Relaxed structures from a DFT study of these cases:
- an In vacancy with added H near the interface of amorphous Al2O3 on bixbyite In2O3(001)
- an In vacancy near the interface of amorphous Al2O3 on bixbyite In2O3(001)

They can include metastable forms and reference structures, such as a clean host or a free molecule. Learned potentials proposed many of the starting structures, and made any amorphous part.

A periodic cell (Al44HIn47O138), relaxed in r2SCAN:
230
Lattice="10.1571 0 0 0 10.1571 0 0 0 26.5713" pbc="T T T"
O 6.615 4.073 0.065
O 2.013 4.511 0.162
O 3.889 9.4 0.32
In 2.65 7.722 0.933
In 0.128 4.94 1.038
In 7.905 2.681 1.14
In 0.21 9.783 1.073
In 2.732 2.771 1.193
In 5.319 5.405 1.204
In 7.611 7.714 1.163
In 5.282 0.525 1.258
O 9.321 1.216 2.076
O 1.206 6.408 2.117
O 6.321 9.072 2.134
O 4.228 3.989 2.198
O 4.002 6.76 2.304
O 1.73 9.127 2.402
O 3.669 1.31 2.528
O 8.778 4.13 2.468
O 6.776 6.293 2.506
O 9.085 8.627 2.471
O 6.516 1.718 2.607
O 1.385 3.623 2.609
In 7.84 0.105 3.336
In 2.676 5.22 3.309
In 10.006 2.667 3.675
In 0.503 7.737 3.661
In 5.529 7.727 3.669
In 4.937 2.656 3.76
In 2.683 0.132 3.985
In 7.81 5.208 4.052
O 4.022 8.702 4.743
O 1.381 1.699 4.804
O 6.471 3.657 4.811
O 9.124 6.794 4.808
O 8.772 1.265 4.85
O 3.681 4.122 4.877
O 1.754 6.348 4.861
O 6.807 9.168 4.851
O 9.234 4.025 5.243
O 6.347 6.422 5.228
O 1.276 9.101 5.204
O 4.122 1.311 5.26
In 0.192 0.497 6.225
In 2.714 2.691 6.228
In 7.812 2.692 6.241
In 5.25 4.88 6.237
In 0.184 5.574 6.231
In 2.707 7.764 6.221
In 7.775 7.763 6.225
In 5.255 9.957 6.215
O 6.369 1.355 7.175
O 1.304 4.046 7.164
O 4.135 6.428 7.194
O 9.21 9.115 7.159
O 6.829 4.129 7.544
O 3.675 9.199 7.542
O 1.753 1.272 7.572
O 9.165 1.71 7.617
O 4.079 3.639 7.632
O 8.771 6.367 7.588
O 1.377 6.809 7.636
O 6.441 8.744 7.627
In 7.789 0.175 8.407
In 2.73 5.221 8.443
In 10.008 7.809 8.734
In 0.542 2.733 8.795
In 5.606 2.705 8.79
In 4.902 7.789 8.767
In 2.717 0.179 9.115
In 7.825 5.209 9.11
O 9.04 3.59 9.72
O 6.497 6.826 9.84
O 6.83 1.282 9.941
O 4.047 1.74 9.943
O 1.878 3.999 9.885
O 1.363 8.761 9.874
O 8.753 9.193 9.925
O 3.695 6.388 9.96
O 6.378 4.072 10.314
O 4.116 9.148 10.324
O 1.281 1.344 10.358
O 9.26 6.473 10.362
H 9.909 6.042 10.952
In 5.219 0.554 11.324
In 7.881 2.756 11.282
In 5.287 5.62 11.294
In 2.684 7.803 11.31
In 7.739 7.826 11.298
In 0.152 9.998 11.304
In 2.658 2.72 11.368
O 4.173 4.066 12.204
O 6.304 9.155 12.237
O 1.292 6.493 12.344
O 9.233 1.359 12.37
O 6.465 1.828 12.607
O 6.842 6.383 12.616
O 4.077 6.897 12.687
O 9.116 8.773 12.651
O 1.708 9.252 12.655
O 8.711 4.024 12.754
O 3.68 1.326 12.853
O 1.629 3.505 13.053
In 7.715 0.177 13.419
In 2.717 5.305 13.38
In 4.968 2.806 13.802
In 0.452 7.736 13.783
In 10.029 2.794 13.901
In 5.512 7.808 13.922
In 7.945 5.322 14.162
In 2.544 0.136 14.271
O 4.104 4.531 14.882
O 8.954 7.018 14.894
O 6.982 9.015 14.868
O 6.723 3.618 15.046
O 4.146 9.116 15.013
O 1.049 1.436 15.135
O 8.674 1.143 15.209
O 5.799 1.322 15.184
O 2.101 6.305 15.262
O 6.225 6.268 15.27
O 9.366 4.177 15.424
O 1.109 8.925 15.451
Al 7.269 2.062 15.774
Al 7.965 8.082 15.927
Al 4.758 0.244 16.064
Al 10.116 0.199 16.105
Al 5.86 4.764 16.105
O 3.339 1.255 16.326
Al 3.091 5.024 16.306
O 1.667 3.932 16.454
Al 1.697 7.4 16.645
Al 1.88 2.132 16.769
Al 0.106 4.817 16.773
O 9.101 9.066 16.918
O 4.602 4.106 17.188
O 7.374 4.904 17.333
O 0.177 6.545 17.26
O 6.991 7.672 17.345
O 7.329 2.113 17.549
O 5.618 10.023 17.524
O 0.58 1.113 17.563
O 3.039 6.295 17.599
O 1.41 8.589 18.007
Al 7.384 6.319 18.349
Al 9.812 8.121 18.332
Al 7.974 3.565 18.37
O 9.765 4.004 18.379
Al 5.832 8.474 18.465
O 2.379 2.813 18.551
Al 4.105 3.226 18.605
Al 6.529 0.891 18.701
O 4.165 8.253 18.971
O 5.886 6.499 19.232
Al 0.699 0.705 19.29
Al 3.803 6.433 19.294
Al 2.547 8.76 19.313
O 4.99 1.842 19.401
O 8.706 6.952 19.406
Al 1.05 3.588 19.485
O 6.803 9.436 19.568
O 9.701 9.503 19.638
O 6.895 3.937 19.706
O 4.165 4.583 19.725
O 2.396 0.283 19.802
O 7.683 1.451 20.05
O 2.174 7.249 20.126
O 0.238 2.172 20.218
Al 5.864 5.276 20.599
O 1.775 4.709 20.654
Al 8.188 9.86 20.663
Al 3.91 1.004 20.776
Al 6.463 2.564 20.901
O 4.358 6.345 21.215
Al 8.456 6.812 21.215
Al 1.517 6.31 21.45
O 3.067 2.423 21.541
Al 3.589 4.219 21.492
Al 9.265 2.275 21.631
O 5.528 1.202 21.738
O 7.205 5.719 21.714
O 5.407 3.921 21.783
O 7.822 8.392 21.797
O 3.712 9.476 21.781
O 9.953 6.162 21.942
O 9.112 0.538 22.052
O 7.747 2.987 22.082
Al 3.966 7.721 22.22
O 0.173 3.38 22.593
O 2.32 7.298 22.757
O 1.446 0.921 22.948
Al 1.862 2.791 22.91
Al 6.862 4.215 23.068
O 2.781 4.464 23.077
Al 2.901 10.136 23.195
Al 10.12 0.039 23.407
Al 9.889 4.971 23.363
Al 6.918 8.291 23.362
Al 5.699 1.165 23.479
O 5.186 7.758 23.534
O 0.064 8.526 23.938
O 6.873 10.009 24.006
O 4.08 0.886 24.128
O 8.355 4.678 24.127
O 6.14 2.717 24.152
O 6.024 5.365 24.172
O 7.897 7.325 24.441
O 0.84 5.815 24.49
Al 1.709 7.63 24.489
O 2.485 9.275 24.622
O 1.7 2.984 24.684
O 9.474 1.006 24.807
Al 4.835 6.451 24.909
Al 2.408 4.767 24.97
Al 7.444 5.719 25.318
O 3.118 6.75 25.331
Al 7.901 0.331 25.398
Al 9.406 7.735 25.39
Al 0.471 2.163 25.609
Al 5.355 3.195 25.645
O 4.211 4.568 25.552
Al 3.22 0.402 25.743
O 6.022 6.751 26.29
O 0.862 8.012 26.295
O 8.583 9.116 26.315
O 4.251 1.947 26.439
O 6.922 1.214 26.5
O 8.787 6.303 26.535
O 1.596 1.077 26.558
O 9.622 3.203 26.554

A periodic cell (Al44HIn47O138), relaxed in r2SCAN:
230
Lattice="10.1571 0 0 0 10.1571 0 0 0 26.5713" pbc="T T T"
O 6.617 4.08 0.062
O 2.014 4.51 0.16
O 3.893 9.406 0.32
In 2.654 7.728 0.931
In 0.132 4.944 1.038
In 7.909 2.688 1.14
In 0.214 9.79 1.072
In 2.736 2.776 1.196
In 5.327 5.412 1.208
In 7.615 7.723 1.164
In 5.286 0.532 1.26
O 9.328 1.225 2.078
O 1.215 6.413 2.112
O 6.326 9.08 2.136
O 4.234 3.995 2.197
O 4.007 6.767 2.304
O 1.737 9.136 2.4
O 3.676 1.319 2.531
O 8.783 4.137 2.466
O 6.781 6.301 2.505
O 9.09 8.639 2.465
O 6.522 1.727 2.608
O 1.391 3.63 2.612
In 7.848 0.116 3.338
In 2.684 5.227 3.311
In 10.013 2.672 3.678
In 0.51 7.746 3.654
In 5.532 7.737 3.671
In 4.947 2.668 3.764
In 2.689 0.141 3.987
In 7.817 5.218 4.052
O 4.027 8.713 4.746
O 1.39 1.707 4.809
O 6.482 3.667 4.819
O 9.129 6.807 4.785
O 6.815 9.179 4.849
O 8.781 1.271 4.86
O 3.694 4.135 4.878
O 1.761 6.359 4.857
O 9.245 4.033 5.236
O 6.35 6.434 5.224
O 1.278 9.111 5.202
O 4.132 1.323 5.262
In 0.201 0.5 6.232
In 2.725 2.705 6.227
In 5.267 4.893 6.247
In 0.19 5.586 6.224
In 2.704 7.775 6.223
In 7.789 7.775 6.218
In 5.267 9.971 6.215
In 7.828 2.714 6.253
O 6.385 1.37 7.18
O 1.312 4.055 7.163
O 4.135 6.438 7.193
O 9.223 9.118 7.184
O 8.767 6.358 7.531
O 3.68 9.213 7.537
O 1.763 1.288 7.575
O 9.182 1.722 7.625
O 4.092 3.652 7.633
O 6.849 4.151 7.563
O 1.377 6.82 7.638
O 6.452 8.759 7.622
In 7.801 0.186 8.409
In 2.726 5.23 8.438
In 4.903 7.798 8.746
In 0.57 2.745 8.805
In 5.628 2.733 8.797
In 9.987 7.765 8.779
In 2.726 0.196 9.11
In 7.862 5.256 9.139
O 9.036 3.563 9.697
O 6.437 6.832 9.839
O 6.847 1.299 9.943
O 4.068 1.752 9.945
O 1.899 4.011 9.898
O 1.372 8.766 9.882
O 8.754 9.238 9.945
O 3.67 6.401 9.967
O 6.401 4.084 10.327
O 9.211 6.499 10.329
O 4.136 9.169 10.307
O 1.301 1.341 10.371
In 5.246 0.556 11.311
In 7.898 2.771 11.298
In 5.275 5.618 11.277
In 2.726 7.849 11.274
In 7.769 7.781 11.278
In 0.158 9.994 11.307
In 2.67 2.719 11.372
H 0.545 6.024 11.718
O 4.198 4.055 12.216
O 6.318 9.133 12.214
O 1.213 6.442 12.304
O 9.251 1.357 12.381
O 6.481 1.811 12.608
O 6.795 6.388 12.626
O 3.993 6.888 12.702
O 9.124 8.763 12.656
O 1.71 9.163 12.683
O 3.677 1.306 12.849
O 8.725 4.035 12.76
O 1.63 3.525 13.045
In 7.725 0.159 13.409
In 2.755 5.255 13.406
In 4.98 2.778 13.801
In 0.413 7.755 13.832
In 10.039 2.799 13.899
In 5.505 7.799 13.903
In 7.921 5.308 14.159
In 2.546 0.125 14.27
O 4.112 4.52 14.903
O 8.938 6.994 14.902
O 6.975 9.006 14.856
O 6.712 3.608 15.046
O 4.147 9.104 15.007
O 1.049 1.428 15.129
O 8.671 1.127 15.213
O 5.799 1.313 15.188
O 2.067 6.311 15.218
O 6.213 6.265 15.272
O 9.347 4.152 15.434
O 1.112 8.93 15.466
Al 7.272 2.055 15.773
Al 7.947 8.072 15.922
Al 4.758 0.231 16.061
Al 10.104 0.199 16.107
Al 5.849 4.757 16.105
O 3.336 1.243 16.32
Al 3.091 5.007 16.315
O 1.663 3.928 16.445
Al 1.695 7.392 16.644
Al 1.878 2.124 16.765
Al 0.093 4.806 16.77
O 9.095 9.053 16.91
O 4.596 4.104 17.2
O 7.365 4.899 17.331
O 0.181 6.533 17.258
O 6.982 7.667 17.346
O 7.324 2.107 17.549
O 5.614 10.018 17.525
O 0.576 1.109 17.561
O 3.035 6.3 17.574
O 1.404 8.58 18.008
Al 7.376 6.313 18.348
Al 9.806 8.112 18.328
Al 7.967 3.56 18.368
O 9.758 3.997 18.379
O 2.373 2.81 18.545
Al 5.827 8.47 18.467
Al 4.099 3.22 18.612
Al 6.524 0.887 18.701
O 4.157 8.248 18.964
O 5.877 6.495 19.23
Al 0.693 0.7 19.289
Al 3.799 6.431 19.291
Al 2.54 8.755 19.313
O 4.984 1.836 19.402
O 8.7 6.946 19.402
Al 1.043 3.583 19.484
O 6.796 9.433 19.57
O 9.694 9.498 19.633
O 6.887 3.934 19.704
O 4.154 4.584 19.725
O 2.39 0.278 19.801
O 7.677 1.447 20.049
O 2.174 7.238 20.12
O 0.233 2.167 20.218
Al 5.86 5.275 20.6
O 1.767 4.704 20.651
Al 8.183 9.857 20.663
Al 3.908 1 20.777
Al 6.46 2.562 20.902
O 4.358 6.347 21.214
Al 8.455 6.81 21.214
O 3.064 2.421 21.539
Al 3.585 4.216 21.491
Al 1.517 6.305 21.451
Al 9.262 2.273 21.632
O 5.526 1.202 21.739
O 7.205 5.716 21.71
O 5.404 3.92 21.782
O 7.821 8.39 21.796
O 3.71 9.476 21.78
O 9.952 6.161 21.941
O 9.11 0.536 22.05
O 7.745 2.986 22.081
Al 3.966 7.72 22.221
O 0.17 3.379 22.592
O 2.318 7.3 22.754
O 1.444 0.92 22.945
Al 1.858 2.79 22.907
Al 6.862 4.215 23.068
O 2.774 4.467 23.071
Al 2.9 10.137 23.195
Al 10.119 0.039 23.407
Al 9.889 4.971 23.363
Al 6.917 8.292 23.364
Al 5.699 1.166 23.48
O 5.186 7.759 23.534
O 0.064 8.527 23.937
O 6.874 10.011 24.006
O 4.079 0.889 24.127
O 8.355 4.679 24.127
O 6.14 2.719 24.151
O 6.026 5.367 24.17
O 7.897 7.326 24.44
O 0.84 5.815 24.489
Al 1.709 7.632 24.489
O 2.485 9.278 24.623
O 1.701 2.984 24.681
O 9.475 1.01 24.806
Al 4.834 6.449 24.91
Al 2.406 4.767 24.968
Al 7.444 5.721 25.319
O 3.118 6.753 25.331
Al 7.902 0.336 25.397
Al 9.406 7.738 25.391
O 4.21 4.571 25.543
Al 0.473 2.166 25.609
Al 5.356 3.2 25.644
Al 3.222 0.406 25.743
O 6.022 6.754 26.288
O 0.863 8.015 26.294
O 8.584 9.121 26.312
O 4.253 1.952 26.439
O 6.926 1.22 26.501
O 8.788 6.307 26.535
O 1.598 1.081 26.557
O 9.624 3.208 26.552

A periodic cell (Al44HIn47O138), relaxed in r2SCAN:
230
Lattice="10.1571 0 0 0 10.1571 0 0 0 26.5713" pbc="T T T"
O 6.612 4.076 0.061
O 2.01 4.51 0.161
O 3.885 9.402 0.32
In 2.645 7.726 0.931
In 0.123 4.939 1.037
In 7.901 2.683 1.138
In 0.204 9.789 1.071
In 2.727 2.772 1.194
In 5.313 5.407 1.202
In 7.604 7.718 1.161
In 5.277 0.529 1.259
O 9.315 1.221 2.077
O 1.202 6.41 2.112
O 6.314 9.075 2.133
O 4.222 3.991 2.196
O 3.994 6.762 2.301
O 1.723 9.131 2.399
O 3.662 1.313 2.529
O 8.77 4.133 2.464
O 6.766 6.297 2.501
O 9.077 8.636 2.463
O 6.509 1.724 2.607
O 1.377 3.625 2.609
In 7.832 0.11 3.337
In 2.668 5.223 3.308
In 9.996 2.669 3.677
In 0.492 7.741 3.652
In 5.514 7.732 3.667
In 4.928 2.66 3.763
In 2.669 0.137 3.985
In 7.797 5.212 4.047
O 4.006 8.706 4.745
O 1.367 1.7 4.807
O 6.459 3.664 4.817
O 9.107 6.802 4.78
O 6.793 9.174 4.847
O 8.76 1.266 4.857
O 3.67 4.127 4.875
O 1.741 6.354 4.856
O 9.221 4.027 5.235
O 6.327 6.427 5.22
O 1.256 9.107 5.199
O 4.107 1.316 5.26
In 0.175 0.495 6.234
In 2.698 2.697 6.225
In 7.801 2.704 6.245
In 5.237 4.891 6.24
In 0.166 5.583 6.219
In 2.678 7.773 6.223
In 7.764 7.769 6.213
In 5.238 9.96 6.213
O 6.356 1.36 7.168
O 1.286 4.053 7.155
O 4.108 6.435 7.191
O 9.196 9.11 7.177
O 8.741 6.351 7.525
O 3.651 9.211 7.541
O 1.736 1.279 7.574
O 9.149 1.724 7.626
O 4.061 3.648 7.625
O 6.814 4.135 7.561
O 1.348 6.817 7.636
O 6.42 8.743 7.624
In 7.773 0.173 8.391
In 2.699 5.231 8.434
In 0.535 2.745 8.791
In 5.581 2.715 8.782
In 4.858 7.803 8.761
In 9.96 7.766 8.783
In 2.687 0.181 9.122
In 7.812 5.251 9.114
O 9.049 3.616 9.745
O 6.8 1.28 9.924
O 4.035 1.74 9.945
O 1.882 3.997 9.878
O 6.402 6.838 9.854
O 1.334 8.766 9.879
O 8.731 9.261 9.947
O 3.653 6.384 9.964
O 6.378 4.074 10.323
O 9.111 6.507 10.304
O 4.082 9.149 10.33
O 1.264 1.359 10.364
In 7.857 2.709 11.22
In 5.201 0.548 11.322
In 5.266 5.624 11.294
In 2.648 7.799 11.305
In 7.746 7.818 11.288
In 0.135 10.022 11.306
In 2.647 2.731 11.37
H 9.407 4.705 12.051
O 4.172 4.068 12.21
O 6.306 9.161 12.23
O 9.228 1.437 12.398
O 1.303 6.501 12.402
O 6.485 1.852 12.6
O 8.814 4.184 12.625
O 6.832 6.383 12.637
O 4.066 6.902 12.688
O 9.101 8.82 12.659
O 1.694 9.265 12.656
O 3.689 1.319 12.85
O 1.621 3.518 13.048
In 7.706 0.189 13.421
In 2.726 5.297 13.407
In 4.967 2.799 13.79
In 0.424 7.77 13.781
In 10.092 2.755 13.934
In 5.519 7.817 13.913
In 7.932 5.377 14.205
In 2.567 0.117 14.267
O 4.134 4.516 14.898
O 8.956 7.043 14.913
O 6.976 9.035 14.876
O 6.767 3.635 15.005
O 4.167 9.121 15.009
O 8.7 1.163 15.208
O 5.81 1.345 15.182
O 1.085 1.404 15.152
O 9.396 4.194 15.349
O 2.131 6.278 15.286
O 6.204 6.277 15.281
O 1.127 8.908 15.46
Al 7.285 2.073 15.767
Al 7.966 8.112 15.933
Al 4.784 0.246 16.061
Al 10.145 0.185 16.118
Al 5.842 4.751 16.075
O 3.369 1.25 16.347
Al 3.103 5.004 16.323
O 1.675 3.907 16.441
Al 0.114 4.806 16.743
Al 1.705 7.378 16.653
Al 1.908 2.116 16.788
O 9.113 9.074 16.926
O 4.62 4.092 17.196
O 7.388 4.896 17.311
O 0.183 6.527 17.257
O 7.007 7.674 17.348
O 7.335 2.114 17.541
O 5.641 10.017 17.52
O 0.599 1.104 17.573
O 3.043 6.273 17.618
O 1.415 8.572 18.011
Al 7.391 6.308 18.337
Al 9.818 8.108 18.335
Al 7.979 3.563 18.363
O 9.773 3.987 18.351
Al 5.842 8.467 18.468
O 2.392 2.812 18.553
Al 4.119 3.219 18.612
Al 6.54 0.886 18.699
O 4.172 8.25 18.967
O 5.895 6.493 19.225
Al 0.703 0.699 19.301
Al 3.811 6.428 19.3
Al 2.554 8.755 19.313
O 5.002 1.835 19.404
O 8.712 6.941 19.402
Al 1.054 3.587 19.474
O 6.808 9.434 19.573
O 9.707 9.495 19.642
O 6.903 3.936 19.701
O 4.174 4.577 19.73
O 2.402 0.277 19.803
O 7.692 1.449 20.045
O 2.186 7.249 20.135
O 0.242 2.173 20.215
O 1.776 4.706 20.646
Al 5.872 5.273 20.597
Al 8.193 9.855 20.665
Al 3.918 0.998 20.778
Al 6.469 2.56 20.898
O 4.371 6.348 21.212
Al 8.461 6.808 21.213
O 3.073 2.417 21.542
Al 3.595 4.21 21.491
Al 1.523 6.303 21.452
Al 9.268 2.274 21.629
O 5.535 1.198 21.738
O 7.211 5.715 21.713
O 5.414 3.917 21.782
O 7.828 8.388 21.797
O 3.716 9.475 21.782
O 9.957 6.159 21.941
O 9.116 0.537 22.05
O 7.751 2.984 22.08
Al 3.969 7.719 22.218
O 0.174 3.379 22.591
O 2.324 7.295 22.759
O 1.447 0.92 22.946
Al 1.863 2.79 22.907
Al 6.864 4.212 23.068
O 2.781 4.464 23.07
Al 2.902 10.136 23.194
Al 10.121 0.038 23.407
Al 9.889 4.97 23.362
Al 6.92 8.289 23.361
Al 5.701 1.163 23.479
O 5.188 7.757 23.533
O 0.063 8.524 23.936
O 6.875 10.008 24.004
O 4.081 0.886 24.127
O 8.355 4.676 24.127
O 6.141 2.716 24.152
O 6.023 5.363 24.17
O 7.897 7.322 24.44
O 0.841 5.812 24.489
Al 1.709 7.63 24.489
O 2.483 9.277 24.622
O 1.701 2.983 24.681
O 9.474 1.007 24.805
Al 4.834 6.452 24.906
Al 2.406 4.767 24.968
Al 7.442 5.717 25.319
O 3.118 6.751 25.332
Al 7.9 0.333 25.396
Al 9.404 7.735 25.39
O 4.209 4.567 25.547
Al 0.47 2.165 25.607
Al 5.353 3.195 25.643
Al 3.218 0.404 25.742
O 6.02 6.752 26.287
O 0.86 8.013 26.292
O 8.58 9.117 26.312
O 4.247 1.949 26.438
O 6.92 1.214 26.499
O 8.784 6.304 26.535
O 1.593 1.079 26.556
O 9.619 3.204 26.551

A periodic cell (Al44HIn47O138, net moment 2 μB), relaxed in r2SCAN:
230
Lattice="10.1571 0 0 0 10.1571 0 0 0 26.5713" pbc="T T T"
O 6.702 4.109 0.054
O 2.12 4.516 0.147
O 3.904 9.331 0.314
In 0.192 4.927 1.011
In 2.634 7.711 0.981
In 0.22 9.783 1.072
In 7.96 2.697 1.169
In 2.763 2.755 1.185
In 5.315 5.395 1.176
In 7.637 7.701 1.182
In 5.265 0.484 1.297
O 9.329 1.212 2.058
O 1.218 6.399 2.112
O 6.34 9.06 2.129
O 4.271 3.958 2.182
O 4.01 6.735 2.302
O 1.732 9.126 2.405
O 3.672 1.289 2.537
O 8.824 4.144 2.467
O 6.776 6.275 2.492
O 9.103 8.625 2.467
O 6.532 1.703 2.578
O 1.408 3.615 2.582
In 7.856 0.1 3.347
In 2.696 5.2 3.316
In 10.033 2.674 3.687
In 0.509 7.727 3.675
In 5.541 7.709 3.677
In 4.955 2.641 3.768
In 2.688 0.124 4.007
In 7.82 5.2 4.051
O 4.028 8.688 4.731
O 8.79 1.266 4.832
O 1.395 1.696 4.801
O 6.489 3.644 4.797
O 1.762 6.337 4.849
O 9.126 6.788 4.8
O 6.813 9.156 4.84
O 3.695 4.105 4.866
O 9.244 4.021 5.236
O 6.355 6.409 5.22
O 1.282 9.093 5.202
O 4.132 1.301 5.258
In 0.2 0.491 6.234
In 2.721 2.682 6.244
In 7.826 2.688 6.246
In 5.257 4.872 6.239
In 0.187 5.567 6.238
In 2.715 7.751 6.224
In 7.779 7.752 6.233
In 5.262 9.949 6.221
O 9.214 9.1 7.149
O 6.38 1.35 7.16
O 1.308 4.039 7.152
O 4.14 6.42 7.186
O 6.832 4.126 7.529
O 3.676 9.192 7.531
O 1.754 1.268 7.571
O 9.175 1.693 7.597
O 4.088 3.632 7.625
O 8.772 6.354 7.58
O 1.378 6.804 7.628
O 6.442 8.739 7.619
In 7.798 0.173 8.406
In 2.731 5.211 8.447
In 10.003 7.797 8.735
In 0.516 2.749 8.81
In 5.623 2.699 8.783
In 4.903 7.786 8.768
In 2.704 0.166 9.109
In 7.828 5.191 9.113
O 9.002 3.568 9.702
O 6.497 6.82 9.825
O 6.829 1.27 9.936
O 4.056 1.723 9.91
O 1.857 4.016 9.879
O 1.355 8.753 9.867
O 8.75 9.184 9.918
O 3.692 6.393 9.953
O 6.356 4.067 10.314
O 4.107 9.148 10.317
O 1.274 1.337 10.355
O 9.254 6.465 10.355
H 9.901 6.013 10.932
In 5.222 0.555 11.303
In 2.686 2.722 11.278
In 7.885 2.762 11.277
In 5.282 5.621 11.283
In 2.674 7.802 11.296
In 7.728 7.816 11.295
In 0.135 9.994 11.303
O 4.117 4.077 12.173
O 6.283 9.153 12.232
O 1.277 6.471 12.343
O 9.2 1.341 12.383
O 6.435 1.843 12.6
O 6.83 6.381 12.613
O 9.096 8.762 12.646
O 1.688 9.229 12.65
O 4.075 6.915 12.677
O 3.604 1.375 12.848
O 8.728 4.021 12.771
O 1.489 3.525 12.981
In 7.678 0.162 13.408
In 2.729 5.349 13.36
In 4.942 2.809 13.803
In 0.416 7.723 13.777
In 5.514 7.793 13.93
In 9.906 2.73 13.972
In 7.919 5.329 14.157
In 2.531 0.117 14.251
O 3.896 4.382 14.819
O 8.944 6.997 14.919
O 6.977 9.006 14.874
O 4.133 9.119 15.01
O 1.059 1.449 15.128
O 6.705 3.616 15.074
O 8.666 1.151 15.217
O 5.784 1.312 15.177
O 6.14 6.223 15.273
O 2.1 6.322 15.261
O 1.092 8.933 15.44
O 9.332 4.163 15.462
Al 7.241 2.053 15.78
Al 7.978 8.093 15.928
Al 4.743 0.243 16.066
Al 10.126 0.198 16.107
Al 5.97 4.772 16.205
Al 3.078 5.017 16.281
O 3.339 1.257 16.363
O 1.644 3.943 16.487
Al 1.694 7.402 16.64
Al 1.88 2.144 16.766
Al 0.087 4.823 16.786
O 9.106 9.08 16.927
O 4.616 4.129 17.158
O 0.178 6.552 17.282
O 7.416 4.912 17.375
O 7.014 7.67 17.353
O 5.618 10.019 17.523
O 0.578 1.129 17.56
O 7.316 2.123 17.554
O 3.036 6.288 17.593
O 1.421 8.602 17.994
Al 9.827 8.127 18.33
Al 7.994 3.548 18.4
O 9.769 4.01 18.41
Al 7.417 6.338 18.375
Al 5.844 8.472 18.461
O 2.39 2.816 18.559
Al 4.113 3.234 18.575
Al 6.523 0.893 18.696
O 4.174 8.245 18.974
O 5.908 6.508 19.241
Al 0.71 0.718 19.284
Al 3.796 6.426 19.275
Al 2.556 8.765 19.298
O 4.995 1.854 19.39
O 8.728 6.96 19.431
Al 1.062 3.591 19.486
O 6.81 9.444 19.569
O 9.718 9.514 19.634
O 6.899 3.949 19.716
O 4.174 4.584 19.71
O 2.406 0.287 19.789
O 7.693 1.466 20.038
O 2.17 7.257 20.119
O 0.252 2.176 20.231
Al 5.864 5.283 20.599
Al 8.206 9.871 20.646
O 1.785 4.711 20.663
Al 3.905 1.014 20.756
Al 6.467 2.573 20.894
O 4.351 6.337 21.208
Al 8.453 6.807 21.228
Al 1.502 6.314 21.436
O 3.065 2.42 21.539
Al 3.585 4.223 21.481
Al 9.266 2.288 21.636
O 5.53 1.201 21.717
O 7.175 5.748 21.748
O 5.403 3.924 21.782
O 7.858 8.406 21.788
O 3.706 9.481 21.764
O 9.945 6.148 21.952
O 9.112 0.551 22.051
O 7.749 3.012 22.075
Al 3.952 7.728 22.178
O 0.175 3.375 22.619
O 2.313 7.294 22.738
Al 1.873 2.786 22.915
O 1.454 0.907 22.968
Al 6.822 4.218 23.077
O 2.806 4.447 23.081
Al 2.907 10.119 23.192
Al 6.964 8.323 23.338
Al 10.116 0.04 23.404
Al 5.7 1.156 23.45
Al 9.871 4.963 23.379
O 5.217 7.82 23.478
O 0.056 8.527 23.943
O 6.891 10.024 24
O 4.096 0.857 24.129
O 6.168 2.696 24.126
O 8.311 4.697 24.124
O 5.911 5.331 24.248
O 7.864 7.319 24.449
O 0.848 5.794 24.491
Al 1.713 7.584 24.48
O 2.527 9.216 24.609
O 1.732 2.97 24.689
O 9.48 1.018 24.803
Al 2.468 4.754 24.937
Al 4.909 6.657 24.862
O 3.18 6.641 25.243
Al 7.897 0.381 25.393
Al 7.422 5.683 25.365
Al 9.388 7.747 25.389
Al 0.501 2.149 25.602
O 4.288 4.356 25.595
Al 3.237 0.35 25.743
Al 5.536 2.991 25.733
O 6.02 6.79 26.299
O 0.88 7.982 26.278
O 8.569 9.153 26.315
O 6.871 1.354 26.412
O 1.614 1.04 26.541
O 4.272 1.856 26.469
O 9.665 3.202 26.547
O 8.794 6.312 26.532
